Relaxed surfaces of Ir3Pd13Sb16 (P2/m)

Miller indices refer to the conventional cell with roughly a = 14.2 Å, b = 8.2 Å, c = 5.6 Å, beta = 90.0°. A slab's termination, or an adsorbate's site, needn't be the most stable one. Unless it was free, the lattice is the bulk crystal's, which may come from another functional.

A (100) slab (Ir3Pd13Sb16), relaxed in RPBE with the first 16 atoms held:
32
Lattice="5.6674 0 0 0 8.3817 0 0 0 27.548" pbc="T T F"
Sb 1.364 4.191 10.734
Sb 1.448 0 10.765
Pd 0.006 2.064 11.929
Pd 0.006 6.318 11.929
Pd 2.837 2.131 12.012
Pd 2.837 6.251 12.012
Sb 4.292 0 13.177
Sb 4.345 4.191 13.175
Sb 1.332 2.097 14.399
Sb 1.332 6.285 14.399
Ir 0 0 15.561
Pd 2.834 0 15.561
Ir 0 4.191 15.561
Pd 2.834 4.191 15.561
Sb 4.335 2.097 16.723
Sb 4.335 6.285 16.723
Sb 1.26 2.163 7.274
Sb 1.26 6.218 7.274
Pd 2.839 4.191 8.343
Pd 2.75 0 8.381
Pd 5.632 0 8.479
Ir 0.022 4.191 8.519
Sb 4.176 2.104 9.454
Sb 4.176 6.278 9.454
Sb 1.243 0 18.06
Sb 1.249 4.191 18.057
Pd 2.768 2.093 18.963
Pd 2.768 6.288 18.963
Pd 5.571 2.098 19.184
Pd 5.571 6.284 19.184
Sb 4.097 0 20.231
Sb 4.086 4.191 20.229

A (100) slab with H added as an adsorbate (HIr3Pd13Sb16), relaxed in RPBE with the first 24 atoms held:
33
Lattice="5.6674 0 0 0 8.3817 0 0 0 27.548" pbc="T T F"
Sb 4.097 0 6.067
Sb 4.086 4.191 6.069
Pd 5.571 2.098 7.114
Pd 5.571 6.284 7.114
Pd 2.768 2.093 7.335
Pd 2.768 6.288 7.335
Sb 1.243 0 8.238
Sb 1.249 4.191 8.241
Sb 4.335 2.097 9.575
Sb 4.335 6.285 9.575
Ir 0 0 10.737
Pd 2.834 0 10.737
Ir 0 4.191 10.737
Pd 2.834 4.191 10.737
Sb 1.332 2.097 11.899
Sb 1.332 6.285 11.899
Sb 4.292 0 13.121
Sb 4.345 4.191 13.123
Pd 2.837 2.131 14.286
Pd 2.837 6.251 14.286
Pd 0.006 2.064 14.369
Pd 0.006 6.318 14.369
Sb 1.448 0 15.533
Sb 1.364 4.191 15.564
Sb 4.246 2.101 16.807
Sb 4.245 6.28 16.807
Pd 0.014 8.381 17.847
Pd 2.804 0 17.875
Ir 0.062 4.191 17.956
Pd 2.866 4.189 18.008
Sb 1.33 2.119 19.069
H 4.476 4.192 19.088
Sb 1.333 6.262 19.069

A (100) slab with H added as an adsorbate (HIr3Pd13Sb16), relaxed in RPBE with the first 24 atoms held:
33
Lattice="5.6674 0 0 0 8.3817 0 0 0 27.548" pbc="T T F"
Sb 1.26 2.163 6.024
Sb 1.26 6.218 6.024
Pd 2.75 0 7.131
Pd 2.839 4.191 7.093
Pd 5.632 0 7.229
Ir 0.022 4.191 7.269
Sb 4.176 2.104 8.204
Sb 4.176 6.278 8.204
Sb 1.448 0 9.515
Sb 1.364 4.191 9.484
Pd 0.006 2.064 10.679
Pd 0.006 6.318 10.679
Pd 2.837 2.131 10.762
Pd 2.837 6.251 10.762
Sb 4.292 0 11.927
Sb 4.345 4.191 11.925
Sb 1.332 2.097 13.149
Sb 1.332 6.285 13.149
Ir 0 0 14.311
Pd 2.834 0 14.311
Ir 0 4.191 14.311
Pd 2.834 4.191 14.311
Sb 4.335 2.097 15.473
Sb 4.335 6.285 15.473
Sb 1.28 4.209 16.769
Sb 1.272 8.372 16.771
Pd 2.795 6.292 17.718
Pd 2.8 2.098 17.802
Pd 5.601 6.288 17.913
Pd 5.633 2.101 18.041
H 1.476 2.104 18.951
Sb 4.136 4.228 19.027
Sb 4.143 8.352 19.026

A (100) slab with S added as an adsorbate (Ir3Pd13SSb16), relaxed in RPBE with the first 24 atoms held:
33
Lattice="5.6674 0 0 0 8.3817 0 0 0 27.548" pbc="T T F"
Sb 4.097 0 6.067
Sb 4.086 4.191 6.069
Pd 5.571 2.098 7.114
Pd 5.571 6.284 7.114
Pd 2.768 2.093 7.335
Pd 2.768 6.288 7.335
Sb 1.243 0 8.238
Sb 1.249 4.191 8.241
Sb 4.335 2.097 9.575
Sb 4.335 6.285 9.575
Ir 0 0 10.737
Pd 2.834 0 10.737
Ir 0 4.191 10.737
Pd 2.834 4.191 10.737
Sb 1.332 2.097 11.899
Sb 1.332 6.285 11.899
Sb 4.292 0 13.121
Sb 4.345 4.191 13.123
Pd 2.837 2.131 14.286
Pd 2.837 6.251 14.286
Pd 0.006 2.064 14.369
Pd 0.006 6.318 14.369
Sb 1.448 0 15.533
Sb 1.364 4.191 15.564
Sb 4.189 2.089 16.786
Sb 4.158 6.201 16.807
Ir 0.066 4.299 17.824
Pd 2.816 8.279 17.832
Pd 5.66 8.365 17.817
Pd 2.817 3.934 18.349
Sb 1.419 6.273 19.017
Sb 0.909 2.125 19.29
S 4.635 3.731 19.918

A (100) slab with S added as an adsorbate (Ir3Pd13SSb16), relaxed in RPBE with the first 24 atoms held:
33
Lattice="5.6674 0 0 0 8.3817 0 0 0 27.548" pbc="T T F"
Sb 4.097 0 6.067
Sb 4.086 4.191 6.069
Pd 5.571 2.098 7.114
Pd 5.571 6.284 7.114
Pd 2.768 2.093 7.335
Pd 2.768 6.288 7.335
Sb 1.243 0 8.238
Sb 1.249 4.191 8.241
Sb 4.335 2.097 9.575
Sb 4.335 6.285 9.575
Ir 0 0 10.737
Pd 2.834 0 10.737
Ir 0 4.191 10.737
Pd 2.834 4.191 10.737
Sb 1.332 2.097 11.899
Sb 1.332 6.285 11.899
Sb 4.292 0 13.121
Sb 4.345 4.191 13.123
Pd 2.837 2.131 14.286
Pd 2.837 6.251 14.286
Pd 0.006 2.064 14.369
Pd 0.006 6.318 14.369
Sb 1.448 0 15.533
Sb 1.364 4.191 15.564
Sb 4.262 2.097 16.771
Sb 4.418 6.303 16.814
Pd 2.831 4.373 17.791
Pd 0.069 0.054 17.87
Pd 2.855 8.341 17.87
Ir 0.057 3.979 18.169
Sb 1.281 6.278 19.045
Sb 1.784 2.167 19.153
S 4.096 3.824 19.779

A (100) slab with S added as an adsorbate (Ir3Pd13SSb16), relaxed in RPBE with the first 24 atoms held:
33
Lattice="5.6674 0 0 0 8.3817 0 0 0 27.548" pbc="T T F"
Sb 1.26 2.163 6.024
Sb 1.26 6.218 6.024
Pd 2.75 0 7.131
Pd 2.839 4.191 7.093
Pd 5.632 0 7.229
Ir 0.022 4.191 7.269
Sb 4.176 2.104 8.204
Sb 4.176 6.278 8.204
Sb 1.448 0 9.515
Sb 1.364 4.191 9.484
Pd 0.006 2.064 10.679
Pd 0.006 6.318 10.679
Pd 2.837 2.131 10.762
Pd 2.837 6.251 10.762
Sb 4.292 0 11.927
Sb 4.345 4.191 11.925
Sb 1.332 2.097 13.149
Sb 1.332 6.285 13.149
Ir 0 0 14.311
Pd 2.834 0 14.311
Ir 0 4.191 14.311
Pd 2.834 4.191 14.311
Sb 4.335 2.097 15.473
Sb 4.335 6.285 15.473
Sb 1.378 4.191 16.641
Sb 1.085 0 16.823
Pd 2.775 2.018 17.744
Pd 2.775 6.364 17.744
Pd 5.608 2.19 18.01
Pd 5.608 6.192 18.009
Sb 4.197 0 18.991
Sb 3.194 4.191 19.349
S 5.622 4.191 19.56

A (100) slab with S added as an adsorbate (Ir3Pd13SSb16), relaxed in RPBE with the first 24 atoms held:
33
Lattice="5.6674 0 0 0 8.3817 0 0 0 27.548" pbc="T T F"
Sb 1.26 2.163 6.024
Sb 1.26 6.218 6.024
Pd 2.75 0 7.131
Pd 2.839 4.191 7.093
Pd 5.632 0 7.229
Ir 0.022 4.191 7.269
Sb 4.176 2.104 8.204
Sb 4.176 6.278 8.204
Sb 1.448 0 9.515
Sb 1.364 4.191 9.484
Pd 0.006 2.064 10.679
Pd 0.006 6.318 10.679
Pd 2.837 2.131 10.762
Pd 2.837 6.251 10.762
Sb 4.292 0 11.927
Sb 4.345 4.191 11.925
Sb 1.332 2.097 13.149
Sb 1.332 6.285 13.149
Ir 0 0 14.311
Pd 2.834 0 14.311
Ir 0 4.191 14.311
Pd 2.834 4.191 14.311
Sb 4.335 2.097 15.473
Sb 4.335 6.285 15.473
Sb 1.282 0 16.749
Sb 1.273 4.19 16.794
Pd 2.781 2.125 17.735
Pd 2.781 6.256 17.735
Pd 5.587 2.102 17.926
Pd 5.587 6.28 17.925
Sb 4.097 -0.001 19.004
Sb 4.097 4.191 19
S 4.543 8.372 21.236

A (100) slab (Ir3Pd13Sb16), relaxed in RPBE with the first 24 atoms held:
32
Lattice="5.6674 0 0 0 8.3817 0 0 0 27.548" pbc="T T F"
Sb 4.097 0 6.067
Sb 4.086 4.191 6.069
Pd 5.571 2.098 7.114
Pd 5.571 6.284 7.114
Pd 2.768 2.093 7.335
Pd 2.768 6.288 7.335
Sb 1.243 0 8.238
Sb 1.249 4.191 8.241
Sb 4.335 2.097 9.575
Sb 4.335 6.285 9.575
Ir 0 0 10.737
Pd 2.834 0 10.737
Ir 0 4.191 10.737
Pd 2.834 4.191 10.737
Sb 1.332 2.097 11.899
Sb 1.332 6.285 11.899
Sb 4.292 0 13.121
Sb 4.345 4.191 13.123
Pd 2.837 2.131 14.286
Pd 2.837 6.251 14.286
Pd 0.006 2.064 14.369
Pd 0.006 6.318 14.369
Sb 1.448 0 15.533
Sb 1.364 4.191 15.564
Sb 4.182 2.103 16.845
Sb 4.181 6.275 16.846
Ir 0.022 4.19 17.782
Pd 5.636 8.38 17.827
Pd 2.755 8.38 17.912
Pd 2.838 4.188 17.953
Sb 1.258 2.162 19.027
Sb 1.259 6.216 19.028
